Relaxed structures: RhGe on CdSe(000-1)

The contact is strained to fit the semiconductor's face, in one or more orientations, and the learned potential PET-MAD chose the terminations. DFT then relaxed each cell, with the semiconductor's middle held.

A periodic cell with two interfaces (Cd49Ge43Rh48Se57), relaxed in r2SCAN:
197
Lattice="8.6923 7.5277 0 -10.8653 3.7639 0 -2.0779 1.5934 38.6275" pbc="T T T"
Cd -2.173 1.255 1.332
Cd -8.692 5.019 1.332
Cd -4.346 5.018 1.332
Cd 0 5.018 1.332
Cd 4.346 5.019 1.332
Cd -2.173 8.782 1.332
Cd 2.173 8.782 1.332
Se -6.519 3.764 2.212
Se -2.173 3.764 2.212
Se 2.173 3.764 2.212
Se -4.346 7.528 2.212
Se 0 7.528 2.212
Se 4.346 7.528 2.212
Se -2.173 11.292 2.212
Cd -6.519 3.764 4.877
Cd -2.173 3.764 4.877
Cd 2.173 3.764 4.877
Cd -4.346 7.528 4.877
Cd 0 7.528 4.877
Cd 4.346 7.528 4.877
Cd -2.173 11.292 4.877
Se -2.173 1.255 5.757
Se -8.692 5.019 5.757
Se -4.346 5.019 5.757
Se 0 5.019 5.757
Se 4.346 5.019 5.757
Se -2.173 8.782 5.757
Se 2.173 8.782 5.757
Cd -2.341 1.131 8.41
Cd -4.405 5.044 8.406
Cd 0.048 5.032 8.441
Cd -8.691 5.083 8.394
Cd 4.39 5.164 8.444
Cd -2.149 8.703 8.406
Cd 2.26 8.724 8.445
Se -2.192 3.73 9.069
Se -2.178 11.271 9.093
Se -6.57 3.783 9.297
Se 2.24 3.798 9.318
Se -4.334 7.516 9.332
Se 0.016 7.532 9.388
Se 4.303 7.533 9.535
Cd -2.324 3.612 11.658
Cd -2.066 11.151 11.679
Cd -6.656 4.178 11.908
Cd 2.276 3.73 11.992
Cd -4.143 7.389 11.991
Cd -0.129 7.638 12.063
Se -2.179 1.087 12.423
Se -0.108 4.923 12.502
Se 4.547 5.101 12.669
Se 2.091 9.058 12.714
Se -4.267 4.839 12.93
Se -9.01 5.103 13.033
Se -2.231 8.899 13.08
Cd 4.251 7.682 13.537
Ge -1.527 0.871 14.8
Ge -0.516 4.052 14.806
Se -6.382 6.126 14.833
Ge -5.305 9.044 15.004
Ge 1.835 10.176 14.992
Ge 0.24 7.095 15.33
Rh 0.557 1.977 15.445
Rh -5.027 4.175 15.507
Rh -3.004 9.827 15.474
Rh 2.472 7.945 15.662
Rh -4.071 6.884 15.822
Rh 1.514 4.996 15.873
Rh -2.231 2.844 16.132
Rh 5.358 7.424 16.116
Rh -7.757 4.633 16.192
Rh -0.026 9.259 16.257
Rh -1.306 5.676 16.375
Rh -6.642 7.752 16.523
Ge -4.479 1.936 16.871
Ge -2.227 8.015 16.984
Ge -1.267 11.224 16.97
Ge 3.285 6.197 17.101
Ge -3.419 4.876 17.193
Ge -8.827 6.751 17.164
Ge -0.593 2.211 17.819
Ge -3.845 10.394 17.795
Ge -6.048 4.113 17.863
Ge 1.58 8.519 17.953
Ge 0.445 5.326 18.085
Ge -4.917 7.236 18.161
Rh -0.6 7.549 18.736
Rh 5.908 8.792 18.725
Rh -5.968 9.49 18.809
Rh 0.476 10.68 18.784
Rh -1.732 4.209 18.866
Rh -7.168 6.104 18.855
Rh 3.203 9.73 19.29
Rh -2.241 11.571 19.288
Rh 0.996 3.328 19.423
Rh -4.447 5.177 19.444
Rh 2.123 6.59 19.386
Rh -3.267 8.553 19.388
Ge -2.206 6.287 20.172
Ge -7.65 8.174 20.214
Ge -3.355 3.099 20.335
Ge -8.765 4.987 20.325
Ge 4.324 7.614 20.259
Ge -1.114 9.47 20.259
Ge 6.944 8.373 21.009
Ge -6.114 5.822 21.149
Ge 0.431 7.137 21.109
Ge -4.975 9.075 21.126
Ge 1.526 10.31 21.057
Ge -0.682 3.987 21.162
Rh -3.86 6.857 21.895
Rh 2.635 8.214 21.912
Rh 1.544 5.002 22.004
Rh -10.459 5.544 21.956
Rh -2.782 10.08 22.036
Rh -5.019 3.676 22.102
Rh -6.627 7.814 22.483
Rh -0.1 9.127 22.534
Rh -2.338 2.708 22.56
Rh -1.126 5.948 22.634
Rh 5.398 7.273 22.639
Rh -7.698 4.629 22.694
Ge -2.241 8.082 23.349
Ge -3.321 4.904 23.372
Ge 3.186 6.217 23.351
Ge -8.787 6.814 23.413
Ge 4.234 9.291 23.516
Ge -1.152 11.203 23.48
Ge -4.923 7.202 24.041
Ge -0.601 2.246 24.134
Ge 1.542 8.459 24.128
Ge 0.467 5.35 24.422
Ge -3.84 10.389 24.413
Ge -6.053 4.091 24.523
Rh -6 9.27 24.988
Rh -7.041 6.374 25.125
Rh -1.834 4.182 25.177
Rh -0.594 7.679 25.225
Rh 5.977 8.84 25.258
Rh 0.445 10.49 25.288
Rh 0.968 3.186 25.744
Rh 2.156 6.69 25.665
Rh -3.35 8.22 25.672
Rh -10.703 4.336 25.784
Rh -4.286 5.66 25.849
Rh 3.135 9.345 25.774
Ge -3.917 3.388 26.424
Se -1.96 6.18 26.587
Se 4.423 7.313 26.615
Se -8.463 5.073 26.656
Se -1.631 9.622 26.708
Se -5.575 7.633 26.785
Ge 1.053 8.56 26.928
Se -1.228 2.269 27.016
Se 1.853 4.868 27.39
Cd -4.227 5.267 28.828
Cd -6.708 9.003 29.174
Cd 0.1 5.472 29.291
Cd 2.24 9.175 29.283
Cd -8.57 5.443 29.454
Cd -2.08 9.107 29.497
Cd -2.076 1.528 29.631
Se -4.377 10.258 30.138
Se -4.281 2.884 30.166
Se -6.291 6.532 30.172
Se -2.148 6.551 30.157
Se 0.071 10.437 30.244
Se 0.103 2.907 30.259
Se 2.274 6.735 30.302
Cd -4.251 2.848 32.871
Cd -10.77 6.612 32.871
Cd -6.424 6.612 32.871
Cd -2.078 6.612 32.871
Cd 2.268 6.612 32.871
Cd -4.251 10.376 32.871
Cd 0.095 10.376 32.871
Se -2.078 1.593 33.751
Se -8.597 5.357 33.751
Se -4.251 5.357 33.751
Se 0.095 5.357 33.751
Se -6.424 9.121 33.751
Se -2.078 9.121 33.751
Se 2.268 9.121 33.751
Cd -2.078 1.593 36.415
Cd -8.597 5.357 36.415
Cd -4.251 5.357 36.415
Cd 0.095 5.357 36.415
Cd -6.424 9.121 36.415
Cd -2.078 9.121 36.415
Cd 2.268 9.121 36.415
Se -4.251 2.848 37.295
Se -10.77 6.612 37.295
Se -6.424 6.612 37.295
Se -2.078 6.612 37.295
Se 2.268 6.612 37.295
Se -4.251 10.376 37.295
Se 0.095 10.376 37.295

A periodic cell with two interfaces (Cd41Ge40Rh46Se47), relaxed in r2SCAN:
174
Lattice="-4.3461 7.5277 0 -8.6923 -7.5277 0 1.1884 6.7069 38.6591" pbc="T T T"
Cd -8.692 -2.509 1.332
Cd -4.346 -2.509 1.332
Cd -10.865 1.255 1.332
Cd -6.519 1.255 1.332
Cd -2.173 1.255 1.332
Cd -4.346 5.018 1.332
Se -6.519 -3.764 2.212
Se -8.692 0 2.212
Se -4.346 0 2.212
Se -6.519 3.764 2.212
Se -2.173 3.764 2.212
Se -4.346 7.528 2.212
Cd -6.519 -3.764 4.877
Cd -8.692 0 4.877
Cd -4.346 0 4.877
Cd -6.519 3.764 4.877
Cd -2.173 3.764 4.877
Cd -4.346 7.528 4.877
Se -8.692 -2.509 5.757
Se -4.346 -2.509 5.757
Se -10.865 1.255 5.757
Se -6.519 1.255 5.757
Se -2.173 1.255 5.757
Se -4.346 5.018 5.757
Cd -8.871 -2.493 8.398
Cd -2.162 1.259 8.416
Cd -4.165 4.904 8.37
Cd -8.594 4.991 8.381
Cd -6.467 1.094 8.496
Cd -10.89 1.436 8.451
Se -6.41 3.683 9.188
Se -4.304 7.463 9.172
Se -6.545 -3.503 9.288
Se -4.223 -0.125 9.407
Se -8.807 0.043 9.446
Se -2.14 3.667 9.426
Cd -6.999 -2.089 11.626
Cd -5.754 4.171 11.683
Cd -4.671 7.095 11.73
Se -8.132 -4.985 11.986
Cd -3.644 -1.048 11.972
Cd -9.669 0.39 12.022
Se -6.29 1.033 12.061
Se -1.997 5.139 12.387
Se -9.005 3.366 12.534
Se -2.947 1.93 12.659
Rh -8.571 -3.201 13.689
Rh -3.698 4.015 13.682
Rh -7.522 -0.095 13.8
Rh -0.654 1.526 13.781
Rh -10.911 2.207 13.784
Rh -6.817 2.701 13.789
Rh -5.945 5.865 13.805
Rh -5.49 -2.24 13.886
Rh -4.737 0.678 13.89
Rh -2.92 6.861 13.863
Ge -9.45 -1.198 14.867
Ge -2.518 0.238 14.896
Ge -8.711 1.682 14.922
Ge -7.726 4.747 14.914
Ge -1.716 3.346 14.976
Ge -6.889 -3.489 15.502
Ge -5.101 2.55 15.524
Ge -4.262 5.565 15.55
Ge -5.97 -0.543 15.644
Ge -3.432 8.529 15.626
Rh -9.054 -2.949 16.689
Rh -8.18 0.008 16.724
Rh -1.28 1.522 16.698
Rh -7.338 2.995 16.701
Rh -6.448 6.023 16.725
Rh -4.094 0.639 16.77
Rh -10.218 2.139 16.752
Rh -3.271 3.656 16.802
Rh -9.326 5.067 16.809
Rh -2.362 6.644 16.784
Ge -3.724 10.175 17.832
Ge -7.157 -1.897 17.875
Ge -6.285 1.127 17.861
Ge -5.461 4.125 17.883
Ge -4.569 7.151 17.855
Ge -9.78 0.373 18.543
Ge -2.86 1.902 18.546
Ge -1.959 4.9 18.544
Ge -8.061 6.404 18.545
Ge -8.908 3.358 18.561
Rh -8.468 -3.171 19.637
Rh -7.58 -0.146 19.649
Rh -5.855 5.908 19.649
Rh -5.007 8.913 19.627
Rh -4.729 0.779 19.727
Rh -10.823 2.26 19.686
Rh -6.716 2.855 19.69
Rh -3.865 3.807 19.745
Rh -9.939 5.264 19.726
Rh -2.996 6.795 19.697
Ge -9.473 -1.257 20.802
Ge -8.606 1.748 20.822
Ge -1.684 3.264 20.835
Ge -7.724 4.768 20.812
Ge -6.889 7.81 20.812
Ge -3.447 8.526 21.443
Ge -6.023 -0.516 21.502
Ge -5.114 2.541 21.545
Ge -11.238 3.983 21.487
Ge -4.279 5.559 21.522
Rh -6.458 6.08 22.547
Rh -8.221 0.008 22.636
Rh -4.154 0.597 22.643
Rh -10.232 2.058 22.648
Rh -0.392 4.501 22.578
Rh -9.349 5.06 22.626
Rh -2.377 6.683 22.604
Rh -7.308 3.063 22.706
Rh -3.227 3.71 22.705
Rh -5.658 9.071 22.661
Ge -7.202 -1.852 23.736
Ge -6.382 1.13 23.738
Ge -3.683 10.089 23.747
Ge -4.587 7.255 23.808
Ge -5.465 4.17 23.854
Ge -8.025 6.331 24.334
Ge -9.06 3.319 24.428
Ge -9.817 0.404 24.464
Ge -3.091 1.916 24.501
Ge -1.756 4.961 24.493
Rh -2.948 6.76 25.439
Rh -5.018 0.489 25.547
Rh -5.799 5.976 25.461
Rh -3.864 11.67 25.474
Rh -3.731 4.06 25.602
Rh -9.954 5.341 25.557
Se -1.469 2.915 26.529
Se -7.104 -0.522 26.648
Se -5.569 2.655 26.639
Se -10.529 3.132 26.621
Se -7.861 6.359 26.898
Se -4.202 5.846 27.293
Cd -5.229 2.879 29.225
Cd -5.389 10.579 29.204
Cd -7.35 -0.787 29.266
Cd -9.757 3.065 29.267
Cd -7.409 6.611 29.622
Cd -3.089 6.767 29.659
Se -7.473 4.062 30.221
Se -0.882 8.046 30.167
Se -5.312 8.082 30.234
Se -3.237 11.789 30.212
Se -5.23 0.43 30.288
Se -3.166 4.194 30.289
Cd -5.331 0.434 32.902
Cd -7.504 4.198 32.902
Cd -3.158 4.198 32.902
Cd -5.331 7.961 32.902
Cd -0.985 7.961 32.902
Cd -3.158 11.725 32.902
Se -7.504 -0.821 33.782
Se -9.677 2.943 33.782
Se -5.331 2.943 33.782
Se -7.504 6.707 33.782
Se -3.158 6.707 33.782
Se -5.331 10.471 33.782
Cd -7.504 -0.821 36.447
Cd -9.677 2.943 36.447
Cd -5.331 2.943 36.447
Cd -7.504 6.707 36.447
Cd -3.158 6.707 36.447
Cd -5.331 10.471 36.447
Se -7.504 4.198 37.327
Se -3.158 4.198 37.327
Se -9.677 7.961 37.327
Se -5.331 7.961 37.327
Se -0.985 7.961 37.327
Se -3.158 11.725 37.327
